Relaxed surfaces of Hf2TaC2 (C2/c)

Miller indices refer to the conventional cell with roughly a = 5.6 Å, b = 9.8 Å, c = 5.6 Å, beta = 108.0°. A slab's termination, or an adsorbate's site, needn't be the most stable one. Unless it was free, the lattice is the bulk crystal's, which may come from another functional.

A (131) slab (20 C, 20 Hf and 10 Ta atoms), relaxed in r2SCAN:
50
Lattice="7.2696 0 0 -2.7448 8.5087 0 0 0 24.5186" pbc="T T F"
C 1.86 1.847 7.523
C -1.029 3.247 7.518
C 4.874 7.376 7.54
C 0.496 5.968 7.587
Hf -0.266 1.08 7.69
Ta 0.977 3.828 7.735
Hf 2.665 6.672 7.746
Hf -0.291 8.129 7.676
Hf 4.034 2.52 7.777
Ta -1.548 5.374 7.848
Ta 4.825 7.437 9.818
Hf 1.845 1.736 9.935
Hf -0.978 3.201 9.917
C 2.702 6.78 9.93
C -0.321 1.029 9.96
C 4.058 2.448 9.97
Hf 3.478 4.646 9.998
C -1.678 5.37 9.976
Hf 0.51 6.059 9.991
Ta 4.931 0.418 10.055
Ta 3.97 2.45 12.077
C 4.763 0.391 12.219
C 1.939 1.83 12.248
Hf -1.683 5.348 12.246
Hf 2.686 6.738 12.178
Hf -0.271 1.057 12.273
C 3.376 4.575 12.271
C 0.553 6.014 12.299
Hf -0.115 8.176 12.341
Ta 1.346 3.955 12.442
Hf 4.806 0.346 14.528
C -0.275 1.035 14.542
Hf 1.838 1.759 14.521
C 1.257 3.957 14.549
Ta 0.385 5.987 14.464
Hf -0.976 3.204 14.602
Hf 3.471 4.669 14.584
C -1.633 5.376 14.558
C -0.131 8.134 14.589
Ta -2.253 7.477 14.701
Ta 6.864 1.031 16.671
Hf 1.282 3.885 16.741
Ta 4.339 2.577 16.784
Hf -1.688 5.325 16.829
Hf 2.862 6.785 16.843
Hf -0.094 8.241 16.773
C 4.82 0.437 16.931
C -0.925 3.158 17
C 3.456 4.558 16.995
C -2.303 7.537 16.979

A (11-1) slab (12 C, 12 Hf and 6 Ta atoms), relaxed in r2SCAN:
30
Lattice="5.6305 0 0 -1.8811 6.2281 0 0 0 25.7852" pbc="T T F"
Hf -0.229 5.893 7.561
Ta 0.795 2.789 7.702
C 2.492 1.639 8.124
C 1.591 4.703 8.054
Hf 4.406 0.493 8.77
Hf 3.51 3.613 8.801
C -0.187 2.482 9.486
C -1.174 5.62 9.503
Ta 1.508 1.297 10.149
Hf 0.687 4.48 10.2
Hf 4.559 2.232 11.568
Ta 3.736 5.382 11.619
C 0.759 1.064 12.183
C -0.219 4.21 12.247
Hf 1.683 3.06 12.878
Hf 0.794 6.197 12.908
C 2.696 5.048 13.539
C 3.6 1.965 13.602
Hf -0.201 0.798 14.217
Ta 4.371 3.875 14.166
Ta 2.85 1.733 15.637
Hf 1.79 4.777 15.585
C 4.545 0.548 16.299
C 3.651 3.638 16.283
Hf -0.047 2.536 17.015
Hf -1.033 5.645 16.984
C 1.866 1.39 17.661
C 0.886 4.555 17.731
Ta 3.563 0.241 18.083
Hf 2.706 3.364 18.224

A (10-1) slab (20 C, 20 Hf and 10 Ta atoms), relaxed in r2SCAN:
50
Lattice="6.506 0 0 0 9.8095 0 0 0 24.0118" pbc="T T F"
C 0.852 0.767 7.465
C 4.038 0.759 7.492
C 0.785 4.145 7.492
C 4.105 4.138 7.465
Hf 2.442 5.627 7.594
Hf 5.695 9.087 7.594
Ta 5.696 5.474 7.66
Ta 2.443 9.24 7.66
Hf 5.689 2.43 7.766
Hf 2.436 2.475 7.766
C 5.712 5.698 9.743
C 2.459 9.016 9.743
Ta 4.078 0.659 9.788
Hf 0.803 0.765 9.802
Hf 4.056 4.14 9.802
Ta 0.825 4.245 9.788
C 2.421 5.707 9.787
Hf 4.065 7.33 9.806
Hf 0.812 7.385 9.806
C 5.674 9.007 9.787
C 0.79 0.804 12.048
C 4.085 0.804 11.964
Hf 2.438 2.425 12.006
Hf 5.691 2.48 12.006
C 0.832 4.101 11.964
C 4.043 4.101 12.048
Ta 2.438 5.531 12.006
Hf 5.691 5.638 12.006
Hf 2.438 9.076 12.006
Ta 5.691 9.183 12.006
Ta 0.797 0.659 14.224
Hf 4.072 0.765 14.209
Hf 0.819 4.14 14.209
Ta 4.05 4.245 14.224
C 2.454 5.707 14.225
Hf 0.81 7.33 14.205
Hf 4.063 7.385 14.205
C 5.707 9.007 14.225
C 5.669 5.698 14.269
C 2.416 9.016 14.269
Hf 5.692 2.43 16.246
Hf 2.439 2.475 16.246
Ta 5.685 5.474 16.352
Hf 2.433 5.627 16.418
Hf 5.686 9.087 16.418
Ta 2.432 9.24 16.352
C 0.837 0.759 16.52
C 4.023 0.767 16.547
C 0.77 4.138 16.547
C 4.09 4.145 16.52

A (13-1) slab (16 C, 16 Hf and 8 Ta atoms), relaxed in r2SCAN:
40
Lattice="6.506 0 0 -1.622 8.3077 0 0 0 25.5061" pbc="T T F"
Hf -0.767 6.2 7.637
Hf 0.795 3.605 7.727
Ta 2.335 6.241 7.787
C 0.819 7.247 8.718
C 4.01 7.159 8.659
C 2.414 4.477 8.836
C -0.818 4.423 8.853
Ta 4.069 5.259 9.969
Hf -0.849 8.191 10
Hf 2.453 8.185 10.083
Hf 2.434 2.694 10.199
Ta 5.711 2.771 10.293
Hf 0.79 5.451 10.251
C 2.409 0.778 11.437
C 5.709 0.835 11.407
C 4.084 3.592 11.413
C 0.792 3.547 11.468
Ta 0.814 1.631 12.579
Hf 4.055 1.721 12.696
Hf 2.453 4.518 12.724
Hf -0.831 4.548 12.782
Hf 4.073 7.345 12.81
Ta 0.808 7.435 12.927
C 0.83 5.519 14.038
C 4.044 5.475 14.093
C 2.419 8.231 14.099
C -0.787 8.288 14.069
Ta 2.417 6.296 15.213
Hf 0.832 3.616 15.255
Hf -0.812 6.372 15.308
Hf 5.675 0.882 15.423
Hf 2.471 0.876 15.506
Ta 4.059 3.808 15.537
C -0.792 4.59 16.67
C 2.44 4.644 16.653
C 0.803 1.82 16.788
C 4.118 1.907 16.847
Ta 5.793 2.826 17.719
Hf 0.827 5.462 17.779
Hf 2.389 2.866 17.869

A (010) slab (24 C, 24 Hf and 12 Ta atoms), relaxed in r2SCAN:
60
Lattice="6.506 0 0 0.006 8.9405 0 0 0 29.7769" pbc="T T F"
Hf 4.067 3.347 7.705
Hf 4.071 7.827 7.77
C 5.613 3.297 9.132
C 2.521 3.402 9.131
C 2.456 7.772 9.141
C 5.684 7.874 9.142
Hf 2.51 1.107 9.281
Hf 5.621 5.596 9.27
Ta 5.581 1.104 9.437
Ta 2.557 5.598 9.427
Ta 0.818 7.819 10.479
Hf 0.815 3.353 10.559
C 0.772 1.089 10.739
Ta 4.067 3.352 10.722
C 0.854 5.614 10.724
C 4.07 1.148 10.862
C 4.068 5.555 10.852
Hf 4.068 7.822 10.881
Hf 2.417 1.165 12.404
Hf 5.717 5.54 12.394
Hf 5.702 1.169 12.481
Hf 2.435 5.533 12.471
C 4.045 1.088 14.102
C 0.831 1.154 14.086
C 0.792 5.549 14.063
C 4.1 5.62 14.075
Hf 0.822 7.824 14.116
Hf 4.065 3.351 14.154
Ta 0.815 3.35 14.297
Ta 4.072 7.826 14.271
Ta 2.44 1.115 15.506
Ta 5.697 5.59 15.48
Hf 2.447 5.589 15.622
Hf 5.69 1.117 15.661
C 2.412 3.321 15.702
C 5.72 3.391 15.714
C 5.681 7.787 15.691
C 2.467 7.853 15.675
Hf 4.077 3.408 17.306
Hf 0.81 7.772 17.296
Hf 0.795 3.401 17.383
Hf 4.095 7.776 17.373
Hf 2.444 1.119 18.896
C 2.444 3.386 18.924
C 2.442 7.792 18.915
C 5.74 7.851 19.037
C 5.658 3.326 19.053
Ta 2.445 5.589 19.055
Hf 5.697 5.588 19.218
Ta 5.694 1.122 19.298
Ta 3.955 3.343 20.35
Ta 0.931 7.836 20.339
Hf 0.891 3.345 20.507
Hf 4.002 7.833 20.496
C 0.828 1.066 20.635
C 4.056 1.169 20.635
C 3.991 5.539 20.646
C 0.899 5.644 20.645
Hf 2.441 1.114 22.006
Hf 2.445 5.593 22.072

A (13-2) slab (20 C, 20 Hf and 10 Ta atoms), relaxed in r2SCAN:
50
Lattice="7.2696 0 0 -2.0936 9.4069 0 0 0 26.2069" pbc="T T F"
Ta 5.309 1.43 7.687
C 3.309 0.966 7.959
Hf 1.073 0.587 8.432
Hf 0.258 3.521 8.519
C 6.068 0.004 8.897
C 5.399 3.07 8.898
Hf 3.217 2.636 9.476
Hf 1.828 8.973 9.536
Ta 2.337 5.65 9.696
C 0.313 5.249 9.907
C 0.986 2.09 9.999
Ta 6.155 1.58 10.502
Hf 5.408 4.708 10.451
Hf 4.59 7.911 10.505
C 2.46 7.345 10.962
C 3.132 4.325 11.054
Hf 0.242 6.926 11.507
Hf 0.978 3.722 11.571
Ta 1.53 0.696 11.659
C 6.769 0.173 12.023
C 5.349 6.391 12.05
Ta 3.308 5.891 12.479
Hf 3.832 2.846 12.645
Hf 2.489 9.057 12.564
C 1.698 2.284 13.126
C 0.256 8.641 13.081
Hf 6.735 1.869 13.643
Hf 5.392 8.079 13.562
Ta 5.915 5.034 13.728
C 4.548 1.345 14.184
C 3.874 4.534 14.156
Ta 2.517 0.823 14.548
Hf 0.976 7.203 14.636
Hf 1.711 3.999 14.7
C -0.506 3.581 15.245
C -1.179 6.6 15.153
Hf 4.634 3.014 15.702
Ta 3.069 9.345 15.705
Hf 3.815 6.217 15.756
C 0.968 8.835 16.208
C 1.641 5.676 16.3
Ta -0.383 5.276 16.511
Hf 0.126 1.952 16.671
Hf -1.263 8.289 16.731
C 5.249 1.514 17.309
C 3.824 7.855 17.308
Hf 1.696 7.404 17.688
Hf 2.974 0.931 17.775
C 0.738 0.552 18.247
Ta 6.008 0.088 18.52

A (021) slab (12 C, 12 Hf and 6 Ta atoms), relaxed in r2SCAN:
30
Lattice="5.5303 0 0 -1.0653 7.1912 0 0 0 25.053" pbc="T T F"
Hf 4.167 3.342 7.57
C 3.139 5.231 7.852
Hf 3.442 0.15 8.185
C 2.407 2.277 8.289
Ta 1.585 4.192 8.717
Ta 0.637 1.483 9.372
C -0.286 3.396 9.481
Hf 4.351 5.478 9.782
C 4.408 0.341 10.107
Hf 3.39 2.426 10.43
Hf 1.474 6.649 11.096
C 1.55 1.465 11.322
Hf 0.627 3.57 11.668
C -0.367 5.652 11.936
Ta 5.299 0.391 12.068
Ta 3.427 4.798 12.985
C 2.498 6.728 13.117
Hf 2.569 1.62 13.385
C 1.646 3.724 13.731
Hf 0.656 5.732 13.957
Hf -0.194 2.763 14.623
C 4.318 4.848 14.946
Hf 3.309 6.902 15.271
C 3.482 1.793 15.572
Ta 2.559 3.706 15.681
Ta 1.611 0.997 16.336
C 0.789 2.912 16.764
Hf -0.246 5.039 16.868
C -1.008 7.149 17.201
Hf 4.559 1.847 17.483

A (15-1) slab (24 C, 24 Hf and 12 Ta atoms), relaxed in r2SCAN:
60
Lattice="6.506 0 0 1.634 12.2045 0 0 0 26.2404" pbc="T T F"
Hf 2.441 0.409 7.648
Ta 5.691 0.525 7.817
C 4.055 10.761 8.604
C 7.339 10.889 8.557
C 0.801 1.215 8.843
C 4.076 1.251 8.827
Hf 2.434 5.968 8.813
Hf 5.695 5.962 8.757
Hf 7.309 8.726 9.222
Ta 4.076 8.766 9.407
Ta 2.446 11.289 9.814
Hf 5.694 11.358 9.946
C 4.093 6.599 10.053
C 7.291 6.553 10.085
Hf 2.421 2.006 10.317
Hf 5.706 2.039 10.398
C 2.465 9.323 10.678
C 5.671 9.27 10.711
Hf 4.065 4.615 11.154
Ta 0.811 4.652 11.243
Ta 5.694 7.193 11.434
Hf 2.438 7.228 11.522
C 4.045 2.501 11.924
C 0.831 2.575 11.911
Hf 4.064 9.845 12.323
Hf 7.323 9.818 12.257
C 5.719 5.264 12.537
C 2.413 5.206 12.575
Hf 0.811 0.479 12.836
Ta 4.06 0.549 12.996
Ta 2.44 3.091 13.245
Hf 5.689 3.161 13.405
C 2.415 10.58 13.704
C 5.721 10.638 13.665
Hf 4.07 6 13.918
Hf 0.811 6.027 13.984
C 2.455 1.139 14.316
C 5.669 1.065 14.329
Hf 5.696 8.616 14.718
Ta 2.44 8.652 14.806
Ta 7.323 11.193 14.998
Hf 4.069 11.23 15.086
C 2.463 6.574 15.529
C 5.669 6.522 15.563
Hf 0.794 1.601 15.842
Hf 4.079 1.634 15.924
C 4.041 9.246 16.188
C 7.349 9.292 16.155
Hf 2.44 4.486 16.294
Ta 5.688 4.555 16.426
Ta 4.058 7.078 16.834
Hf 7.331 7.118 17.018
C 2.424 2.389 17.414
C 5.699 2.425 17.398
Hf 5.7 9.876 17.427
Hf 2.439 9.882 17.484
C 4.079 5.083 17.637
C 0.795 4.956 17.683
Ta 0.809 3.115 18.423
Hf 4.059 3.231 18.592

A (15-1) slab (24 C, 24 Hf and 12 Ta atoms), relaxed in r2SCAN:
60
Lattice="6.506 0 0 1.634 12.2045 0 0 0 27.5182" pbc="T T F"
Hf 0.785 2.086 7.754
Hf 5.718 4.614 8.242
Ta 2.342 4.618 8.397
C 5.681 2.621 9.046
C 2.408 2.663 9.03
C 4.005 5.321 9.455
C 0.813 5.394 9.515
Hf 5.701 10.144 9.49
Hf 2.442 0.6 9.952
Ta 5.671 0.664 10.075
Ta 4.058 3.176 10.307
Hf 0.785 3.285 10.623
C 7.293 10.756 10.743
C 4.103 10.661 10.775
Hf 5.654 6.02 10.975
Hf 2.448 5.986 11.056
C 0.782 1.166 11.378
C 4.074 1.239 11.358
Hf 7.318 8.715 11.743
Ta 4.098 8.76 11.863
Ta 2.444 11.246 11.989
Hf 5.695 11.386 12.297
C 4.087 6.646 12.555
C 7.294 6.587 12.564
Hf 2.433 1.83 12.851
Hf 5.673 1.85 12.92
C 2.474 9.335 13.117
C 5.68 9.285 13.169
Hf 4.075 4.584 13.525
Ta 0.802 4.651 13.655
Ta 5.704 7.176 13.863
Hf 2.432 7.243 13.994
C 0.826 2.542 14.349
C 4.032 2.491 14.401
Hf 7.339 9.976 14.598
Hf 4.073 9.996 14.668
C 2.419 5.181 14.963
C 5.718 5.239 14.955
Hf 0.811 0.441 15.221
Ta 4.062 0.581 15.529
Ta 2.408 3.066 15.656
Hf 5.694 3.112 15.775
C 5.724 10.661 16.14
C 2.432 10.588 16.16
Hf 0.852 5.807 16.543
Hf 4.058 5.841 16.462
C 2.403 1.165 16.743
C 5.719 1.07 16.776
Hf 5.721 8.542 16.895
Ta 2.448 8.651 17.211
Ta 7.341 11.163 17.444
Hf 4.064 11.226 17.567
Hf 0.805 1.683 18.029
C 5.693 6.433 18.003
C 2.501 6.506 18.063
C 4.098 9.164 18.488
C 7.331 9.206 18.472
Ta 4.164 7.209 19.121
Hf 7.294 7.213 19.276
Hf 5.721 9.741 19.764

A (15-2) slab (28 C, 28 Hf and 14 Ta atoms), relaxed in r2SCAN:
70
Lattice="8.4646 0 0 -1.6705 10.6061 0 0 0 27.1089" pbc="T T F"
Ta 1.439 0.044 7.694
C 2.624 1.511 8.309
Hf -0.973 7.421 8.301
Hf 4.59 6.506 8.607
C 8.291 0.643 8.672
C 0.304 9.116 8.929
Hf 3.942 3.136 9.158
Ta 6.869 4.48 9.159
C 5.744 8.123 9.384
Hf 0.958 2.251 9.647
Hf 6.415 1.283 9.709
C -0.309 6.011 9.786
Hf 3.337 0.116 9.964
C 5.083 4.989 10.093
Ta 6.895 9.744 10.164
C 7.527 3.004 10.595
Hf 0.981 7.729 10.672
Ta 4.116 8.767 10.695
C 4.467 1.927 10.862
Hf 6.372 6.699 11.125
Hf 3.393 5.681 11.385
C 5.253 10.457 11.39
Hf 0.288 4.694 11.616
Ta 5.637 3.606 11.672
C 2.223 9.375 11.691
Ta 2.81 2.624 12.252
C 4.573 7.406 12.268
Hf 8.056 1.618 12.41
Hf 5.077 0.531 12.524
C 1.552 6.377 12.5
Hf 0.438 10.101 12.924
C 3.982 4.235 13.015
Hf 5.84 9.109 13.211
C 0.986 3.245 13.322
Ta 2.7 8.02 13.259
C 3.301 1.204 13.787
Ta -0.083 7.035 13.85
Hf 5.241 5.946 13.897
C 0.305 0.214 14.094
Hf 2.179 4.954 14.184
Hf 7.674 3.918 14.585
C 1.064 8.679 14.608
Hf 4.696 2.831 14.699
C 6.508 7.649 14.841
Ta 1.477 1.825 14.857
Ta 7.115 0.843 15.437
C 0.394 5.68 15.418
Hf 2.329 10.361 15.493
C 5.828 4.599 15.719
Hf -0.776 9.374 15.724
Hf 4.709 8.356 15.984
C -0.18 2.522 16.247
Ta 6.965 6.288 16.414
Hf 1.635 7.327 16.437
C 5.225 1.445 16.514
Ta 4.186 5.311 16.945
C 5.998 10.066 17.016
Hf 0.95 4.333 17.145
C 2.925 9.045 17.323
Hf 6.337 3.166 17.399
Hf 3.328 2.198 17.462
C 5.337 6.932 17.725
Hf 0.345 1.312 17.951
Ta 4.212 10.575 17.95
C 2.312 5.939 18.18
C 4.46 3.806 18.437
Hf 6.491 8.549 18.502
C 1.663 2.938 18.8
Hf 3.59 7.634 18.807
Ta 2.848 4.405 19.414

A (061) slab (28 C, 28 Hf and 14 Ta atoms), relaxed in r2SCAN:
70
Lattice="5.5303 0 0 2.3345 16.5215 0 0 0 26.6493" pbc="T T F"
Hf 5.126 1.03 7.711
Ta 3.826 6.582 7.823
C 2.247 5.362 8.038
Hf 5.999 3.984 8.356
C 4.135 2.654 8.608
C 3.016 8.137 8.709
Hf 1.175 6.967 9.08
Ta 2.345 1.489 9.228
Hf 5.683 12.453 9.242
C 0.571 0.197 9.396
C 4.936 5.687 9.362
Ta 3.228 4.316 9.6
Hf 2.308 9.94 9.847
Hf 6.604 15.442 9.882
C 1.435 3.173 10.174
C 4.757 14.111 10.211
Hf 5.097 1.917 10.619
Hf 4.003 7.402 10.68
Ta 3.002 12.961 10.804
C 6.741 11.641 10.932
C 3.264 0.619 10.958
Ta 3.833 15.82 11.083
Hf 5.927 4.889 11.351
Hf 4.916 10.436 11.49
C 3.059 9.163 11.745
C 7.599 14.66 11.74
Hf 2.335 2.388 12.175
Hf 5.78 13.368 12.158
Ta 1.257 7.96 12.344
C 5.032 6.65 12.578
C 3.903 12.155 12.565
Ta 2.118 10.855 12.762
Hf 6.581 16.378 12.898
Hf 3.201 5.381 12.997
C 1.342 4.133 13.311
C 5.888 9.626 13.339
Hf 4.029 8.378 13.653
Hf 2.983 13.902 13.751
Ta 5.113 2.903 13.888
C 3.327 1.603 14.084
C 2.198 7.109 14.071
Ta 5.973 5.799 14.305
Hf 1.45 0.391 14.492
Hf 4.896 11.371 14.475
C 4.171 4.595 14.905
C 7.496 15.62 14.909
Hf 2.314 3.323 15.159
Hf 1.303 8.87 15.298
Ta 5.732 14.46 15.567
C 0.489 2.117 15.717
C 3.966 13.14 15.691
Ta 4.228 0.798 15.846
Hf 3.228 6.357 15.969
Hf 2.133 11.841 16.03
C 4.808 16.169 16.438
C 5.796 10.586 16.475
Hf 4.923 3.818 16.802
Hf 2.96 14.838 16.767
Ta 4.002 9.442 17.049
C 2.295 8.071 17.288
C 6.659 13.562 17.253
Hf 1.547 1.305 17.407
Ta 4.885 12.269 17.421
Hf 6.056 6.791 17.569
C 4.214 5.621 17.94
C 3.096 11.105 18.041
Hf 6.762 9.774 18.293
C 4.983 8.397 18.612
Ta 3.404 7.177 18.826
Hf 2.104 12.728 18.938
